Relaxed structures from a DFT study of a Si vacancy near the interface of pseudomorphic Si0.5Ge0.5 on Si(001)

They can include metastable forms and reference structures, such as a clean host or a free molecule. Learned potentials proposed many of the starting structures, and made any amorphous part.

A periodic cell (Ge120Si359, charge -2), relaxed in HSE06:
479
Lattice="12.174 12.174 0 -12.174 12.174 0 0 0 33.1968" pbc="T T T"
Si -0.577 1.823 0.668
Ge -1.823 5.476 0.661
Ge 1.839 6.673 0.712
Si -6.705 7.971 0.684
Si 5.469 7.971 0.684
Ge -3.052 9.166 0.697
Ge 9.12 9.167 0.697
Ge 0.634 10.313 0.697
Si -7.901 11.577 0.722
Si 4.273 11.576 0.724
Ge -4.26 12.773 0.685
Ge 7.913 12.774 0.686
Si -0.578 13.994 0.67
Si -9.124 15.199 0.727
Si 3.048 15.197 0.729
Si -5.496 16.442 0.664
Si 6.677 16.443 0.667
Ge -1.826 17.648 0.662
Ge 1.837 18.845 0.712
Ge 0.634 22.49 0.693
Ge -6.101 6.113 2.05
Ge 6.074 6.112 2.048
Ge 0.026 0.024 2.108
Ge -1.177 3.631 2.097
Si 2.413 4.816 2.11
Ge -2.387 7.32 2.129
Si 1.229 8.497 2.124
Si -7.28 9.767 2.093
Si 4.894 9.766 2.095
Si -3.696 10.964 2.124
Si 8.478 10.964 2.124
Ge 0.026 12.196 2.111
Si -8.521 13.384 2.109
Si 3.652 13.382 2.112
Ge -4.926 14.629 2.106
Ge 7.248 14.629 2.107
Ge -1.177 15.803 2.097
Si 2.413 16.99 2.11
Ge -2.388 19.494 2.127
Si 1.229 20.673 2.12
Si 0.626 4.259 3.521
Ge 4.228 5.475 3.5
Ge -4.278 6.733 3.529
Si -0.537 7.879 3.521
Ge -9.118 9.153 3.508
Ge 3.056 9.151 3.511
Si -5.495 10.366 3.511
Si 6.68 10.366 3.511
Ge -1.858 11.558 3.51
Ge 10.316 11.559 3.508
Si -10.311 12.791 3.514
Si 1.863 12.789 3.518
Si -6.733 13.965 3.518
Si 5.441 13.965 3.519
Ge -3.05 15.218 3.522
Ge 9.124 15.219 3.524
Si 0.626 16.433 3.521
Ge 4.227 17.651 3.5
Ge -4.278 18.907 3.527
Si -0.537 20.055 3.518
Ge 1.217 2.427 4.947
Si 0.019 6.063 4.891
Si 3.641 7.304 4.905
Si -4.897 8.566 4.899
Si 7.278 8.565 4.898
Ge -1.186 9.699 4.91
Si -9.713 11.007 4.906
Si 2.461 11.004 4.91
Si -6.102 12.172 4.902
Si 6.074 12.172 4.902
Ge 1.219 14.603 4.947
Ge -7.321 15.791 4.948
Ge 4.856 15.793 4.947
Si 0.02 18.24 4.888
Si 3.641 19.481 4.903
Ge -1.186 21.874 4.908
Ge -3.686 4.875 4.972
Ge -2.457 13.386 4.996
Ge 9.716 13.386 4.996
Ge -3.685 17.048 4.968
Ge 1.836 6.656 6.321
Ge -6.71 7.905 6.298
Ge 5.466 7.903 6.296
Ge -3.061 9.089 6.328
Ge 0.638 10.417 6.344
Si -7.918 11.598 6.282
Si 4.26 11.597 6.282
Si -4.337 12.791 6.332
Si 7.838 12.791 6.334
Ge 1.837 18.836 6.318
Ge -3.061 21.265 6.327
Ge 0.638 22.596 6.34
Si -0.606 1.814 6.383
Si 3.027 3.053 6.375
Ge -1.786 5.476 6.355
Si -0.605 13.99 6.381
Si 3.03 15.231 6.373
Si -5.498 16.392 6.36
Si 6.675 16.394 6.365
Ge -1.786 17.653 6.351
Si -1.193 3.621 7.735
Ge -7.34 9.779 7.711
Ge 4.841 9.777 7.709
Ge -3.637 10.988 7.729
Ge 8.537 10.988 7.731
Si -4.926 14.586 7.723
Si 7.251 14.587 7.724
Si -1.192 15.8 7.73
Ge 1.189 20.698 7.746
Si -0.006 0.038 7.795
Si 2.45 4.843 7.761
Si -2.467 7.276 7.767
Ge 1.188 8.516 7.752
Si -0.002 12.213 7.792
Ge -8.534 13.384 7.757
Ge 3.649 13.388 7.752
Si 2.455 17.025 7.755
Ge -6.104 18.222 7.762
Ge 6.066 18.226 7.768
Si -2.466 19.452 7.765
Si -4.264 6.692 9.136
Si -1.804 11.546 9.146
Ge -3.058 15.189 9.084
Ge 9.117 15.184 9.09
Si -4.264 18.867 9.134
Ge 0.615 4.226 9.177
Si 4.232 5.437 9.163
Ge -0.664 7.889 9.202
Ge 3.022 9.147 9.192
Ge -5.488 10.369 9.16
Ge 6.688 10.369 9.164
Si 10.367 11.547 9.154
Si -10.374 12.789 9.179
Si 1.809 12.793 9.169
Si -6.704 14.036 9.155
Si 5.475 14.039 9.157
Ge 0.619 16.414 9.165
Si 4.226 17.621 9.172
Ge -0.664 20.08 9.195
Ge 3.015 21.329 9.198
Ge -3.671 4.867 10.53
Si 2.391 10.998 10.546
Si -7.36 15.806 10.547
Si 4.822 15.814 10.547
Ge -3.672 17.042 10.529
Si 1.24 2.401 10.6
Si 0.013 6.056 10.59
Ge 3.645 7.255 10.598
Ge -4.879 8.496 10.577
Ge 7.299 8.494 10.58
Si -1.274 9.751 10.561
Si -9.804 10.996 10.564
Ge -6.085 12.235 10.59
Ge 6.096 12.238 10.592
Ge -2.451 13.353 10.557
Ge 9.72 13.35 10.57
Si 1.254 14.59 10.578
Si 0.022 18.251 10.574
Ge 3.629 19.441 10.61
Si -1.281 21.928 10.571
Ge 0.572 10.36 11.944
Ge -0.597 1.787 12.011
Si 3.032 3.038 11.973
Ge -1.824 5.459 11.986
Si 1.804 6.622 11.985
Si -6.704 7.885 11.987
Si 5.475 7.881 11.986
Si -3.064 9.181 11.968
Si 9.105 9.187 11.981
Ge -7.982 11.602 11.969
Ge 4.202 11.601 11.966
Si -4.252 12.788 12.02
Si 7.922 12.786 12.034
Ge -0.583 13.978 11.976
Si 3.038 15.225 11.964
Ge -5.525 16.389 11.963
Ge 6.657 16.391 11.969
Ge -1.814 17.669 11.959
Si 1.782 18.825 12.006
Ge 0.55 22.539 11.975
Ge 1.208 8.478 13.348
Si 2.408 4.828 13.383
Ge 6.039 6.066 13.425
Ge -2.494 7.337 13.374
Ge -7.32 9.725 13.363
Ge 4.885 9.729 13.362
Si -3.63 10.976 13.369
Si 8.535 10.976 13.391
Si 12.104 12.135 13.449
Si -0.029 12.151 13.394
Si -8.555 13.426 13.376
Si 3.633 13.439 13.359
Si -4.857 14.59 13.387
Si 7.32 14.594 13.398
Ge -1.227 15.826 13.418
Si 2.421 17.023 13.371
Ge 6.043 18.249 13.424
Ge -2.498 19.514 13.382
Ge 1.146 20.664 13.405
Ge -1.262 3.611 13.476
Ge 1.816 12.79 14.749
Si 0.612 4.251 14.791
Si 4.19 5.439 14.803
Si -4.275 6.656 14.8
Ge -0.642 7.94 14.814
Ge 3.052 9.072 14.802
Ge -5.459 10.374 14.784
Ge 6.719 10.377 14.817
Si 10.297 11.539 14.843
Si -1.829 11.552 14.766
Ge -10.379 12.782 14.771
Ge -6.712 14 14.789
Ge 5.467 14.006 14.782
Si -3.088 15.232 14.786
Si 0.628 16.451 14.769
Si 4.197 17.627 14.806
Si -4.282 18.831 14.797
Ge 3.022 21.254 14.824
Si 9.054 15.166 14.87
Ge -0.723 20.162 14.903
Ge 1.165 2.438 16.235
Si -3.671 4.859 16.179
Ge 0.001 6.064 16.211
Si 3.647 7.24 16.2
Ge -4.866 8.488 16.203
Ge 7.322 8.47 16.217
Si -1.234 9.782 16.198
Ge -9.8 10.942 16.244
Ge 2.436 10.952 16.207
Si -6.119 12.171 16.211
Si 6.071 12.204 16.223
Ge -2.461 13.387 16.168
Ge 1.217 14.644 16.2
Si -7.333 15.836 16.193
Si 4.858 15.85 16.182
Si -3.671 17.031 16.171
Ge -0.006 18.243 16.203
Si 3.638 19.423 16.212
Ge 9.583 13.291 16.322
Si -1.413 21.967 16.355
Si -5.499 16.448 17.544
Si 6.686 16.446 17.544
Si -0.688 1.784 17.623
Si -1.861 5.447 17.572
Si 1.848 6.697 17.587
Si -6.729 7.893 17.577
Si 5.438 7.911 17.556
Si -3.021 9.138 17.577
Si 0.584 10.349 17.573
Si 4.29 11.547 17.571
Si -7.926 11.565 17.591
Si -4.303 12.771 17.572
Si -0.623 14.001 17.582
Si -9.127 15.217 17.586
Si 3.081 15.225 17.582
Si -1.862 17.624 17.566
Si 1.831 18.873 17.599
Si 0.49 22.529 17.619
Si 8.919 9.231 17.832
Si 7.749 12.57 17.82
Si -1.248 3.64 18.949
Si 2.448 4.871 18.943
Si -6.076 6.087 18.928
Si 6.103 6.104 18.917
Si -2.392 7.309 18.921
Si 1.313 8.558 18.925
Si -7.317 9.732 18.931
Si 5.18 9.827 18.906
Si -3.657 10.956 18.929
Si 0.008 12.18 18.93
Si -8.575 13.378 18.946
Si 3.694 13.39 18.923
Si -4.9 14.613 18.911
Si 7.277 14.611 18.9
Si -1.237 15.818 18.933
Si 2.448 17.044 18.94
Si -2.446 19.468 18.903
Si 1.185 20.701 18.939
Si 11.975 12.121 19.012
Si 7.599 10.641 19.614
Si 3.231 9.198 20.207
Si 0.606 4.259 20.279
Si 4.286 5.49 20.281
Si -4.235 6.703 20.277
Si -0.54 7.923 20.268
Si -5.481 10.34 20.285
Si 10.028 11.465 20.307
Si -1.821 11.569 20.281
Si -10.445 12.758 20.281
Si 1.855 12.788 20.268
Si -6.724 13.999 20.283
Si 5.502 14.017 20.306
Si -3.065 15.209 20.283
Si 9.103 15.193 20.293
Si 0.606 16.434 20.281
Si 4.274 17.66 20.297
Si -4.24 18.878 20.29
Si -0.636 20.085 20.294
Si 3.024 21.316 20.286
Si 7.439 8.723 21.403
Si 6.312 12.093 21.401
Si 1.217 2.437 21.642
Si -3.638 4.87 21.636
Si 0.036 6.097 21.636
Si 3.721 7.358 21.602
Si -4.851 8.522 21.641
Si -1.181 9.741 21.625
Si -9.746 10.969 21.645
Si 2.521 10.962 21.602
Si -6.083 12.178 21.635
Si -2.432 13.391 21.64
Si 1.233 14.608 21.63
Si -7.293 15.837 21.642
Si 4.88 15.837 21.65
Si -3.649 17.044 21.635
Si 0.004 18.263 21.64
Si 3.656 19.491 21.639
Si -1.22 21.935 21.649
Si 9.748 13.374 21.657
Si 5.614 8.017 22.847
Si 4.43 11.57 22.848
Si -0.603 1.836 22.997
Si 3.052 3.052 22.988
Si -1.803 5.487 22.988
Si 1.884 6.726 22.964
Si -6.685 7.92 22.996
Si -3.014 9.136 22.989
Si 0.67 10.357 22.959
Si -7.91 11.576 22.992
Si -4.255 12.786 22.996
Si 7.91 12.802 22.984
Si -0.594 14.002 22.988
Si 3.058 15.221 22.995
Si -5.463 16.445 22.996
Si 6.711 16.446 23.004
Si -1.82 17.649 22.997
Si 1.833 18.87 22.998
Si -3.029 21.284 22.983
Si 0.612 22.523 22.997
Si 2.463 4.895 24.334
Si 6.131 6.163 24.275
Si 1.249 8.534 24.333
Si -7.293 9.749 24.35
Si 4.928 9.761 24.277
Si -3.632 10.96 24.349
Si 8.54 10.96 24.324
Si 0.036 12.171 24.331
Si 3.732 13.362 24.273
Si 0.009 0.007 24.353
Si -1.196 3.665 24.354
Si -6.074 6.096 24.358
Si -2.413 7.31 24.35
Si -8.512 13.403 24.351
Si -4.858 14.617 24.354
Si 7.323 14.615 24.356
Si -1.202 15.826 24.352
Si 2.447 17.044 24.355
Si -2.42 19.479 24.356
Si 1.228 20.7 24.356
Si -3.025 3.053 25.711
Si 0.634 4.286 25.701
Si 4.308 5.52 25.659
Si -4.242 6.702 25.712
Si -0.581 7.925 25.7
Si -9.118 9.135 25.709
Si 3.097 9.15 25.657
Si -5.463 10.353 25.707
Si 6.72 10.354 25.687
Si -1.797 11.569 25.698
Si 10.352 11.568 25.703
Si -10.338 12.794 25.707
Si 1.888 12.781 25.657
Si -6.683 14.009 25.707
Si 5.495 14.007 25.699
Si -3.027 15.217 25.712
Si 0.622 16.44 25.713
Si 4.273 17.655 25.714
Si -4.245 18.872 25.703
Si -0.596 20.088 25.715
Si 3.676 7.324 27.035
Si 2.469 10.961 27.034
Si 1.256 14.601 27.04
Si -7.28 15.857 27.04
Si 1.236 2.455 27.061
Si -3.635 4.874 27.073
Si 0.02 6.103 27.068
Si -4.856 8.527 27.069
Si 7.319 8.529 27.056
Si -1.198 9.746 27.065
Si -9.726 10.966 27.063
Si -6.074 12.18 27.064
Si 6.105 12.175 27.053
Si -2.412 13.39 27.066
Si 9.756 13.397 27.068
Si 4.884 15.825 27.066
Si -3.642 17.045 27.066
Si 0.014 18.266 27.076
Si 3.662 19.483 27.069
Si -1.208 21.921 27.068
Si -0.589 1.838 28.423
Si 3.068 3.068 28.41
Si -1.809 5.487 28.429
Si 1.854 6.717 28.413
Si -6.685 7.911 28.424
Si 5.492 7.915 28.412
Si -3.03 9.139 28.428
Si 9.137 9.136 28.427
Si 0.641 10.36 28.405
Si -7.901 11.572 28.423
Si 4.279 11.571 28.413
Si -4.247 12.785 28.424
Si 7.922 12.787 28.422
Si -0.574 13.999 28.411
Si 3.059 15.223 28.425
Si -5.465 16.435 28.427
Si 6.709 16.433 28.429
Si -1.816 17.654 28.429
Si 1.839 18.877 28.435
Si 0.623 22.533 28.422
Si -1.201 3.658 29.788
Si 2.456 4.888 29.778
Si -6.083 6.083 29.787
Si 6.09 6.088 29.78
Si -2.43 7.309 29.788
Si 1.237 8.54 29.776
Si -7.295 9.739 29.776
Si 4.881 9.739 29.769
Si -3.642 10.964 29.79
Si 8.53 10.966 29.787
Si -12.149 12.186 29.784
Si 0.032 12.178 29.778
Si -8.508 13.407 29.774
Si 3.664 13.392 29.781
Si -4.863 14.605 29.79
Si 7.311 14.604 29.793
Si -1.196 15.822 29.779
Si 2.451 17.049 29.789
Si -2.435 19.48 29.786
Si 1.228 20.711 29.787
Si -3.032 3.041 31.144
Si 0.635 4.263 31.14
Si -4.264 6.699 31.147
Si -0.597 7.926 31.129
Si -9.115 9.138 31.147
Si 3.063 9.139 31.143
Si -5.479 10.352 31.141
Si 6.694 10.352 31.139
Si -1.802 11.577 31.132
Si 10.366 11.579 31.134
Si -3.028 15.211 31.139
Si 0.63 16.43 31.145
Si -4.267 18.873 31.146
Si -0.605 20.096 31.134
Si 4.272 5.486 31.157
Si -10.322 12.791 31.153
Si 1.851 12.782 31.158
Si -6.697 14.006 31.153
Si 5.475 14.004 31.155
Si 4.27 17.655 31.162
Si 1.246 2.442 32.519
Si -3.682 4.856 32.494
Si 0.015 6.096 32.472
Si 3.677 7.323 32.511
Si -4.89 8.525 32.502
Si 7.283 8.526 32.501
Si -1.209 9.75 32.485
Si -9.691 10.965 32.515
Si 2.483 10.96 32.519
Si -6.112 12.167 32.503
Si 6.061 12.165 32.504
Si -2.397 13.396 32.505
Si 9.775 13.399 32.507
Si 1.245 14.609 32.522
Si -7.322 15.825 32.526
Si 4.852 15.821 32.53
Si -3.681 17.028 32.489
Si 0.012 18.267 32.474
Si 3.675 19.495 32.512
Si -1.212 21.925 32.485
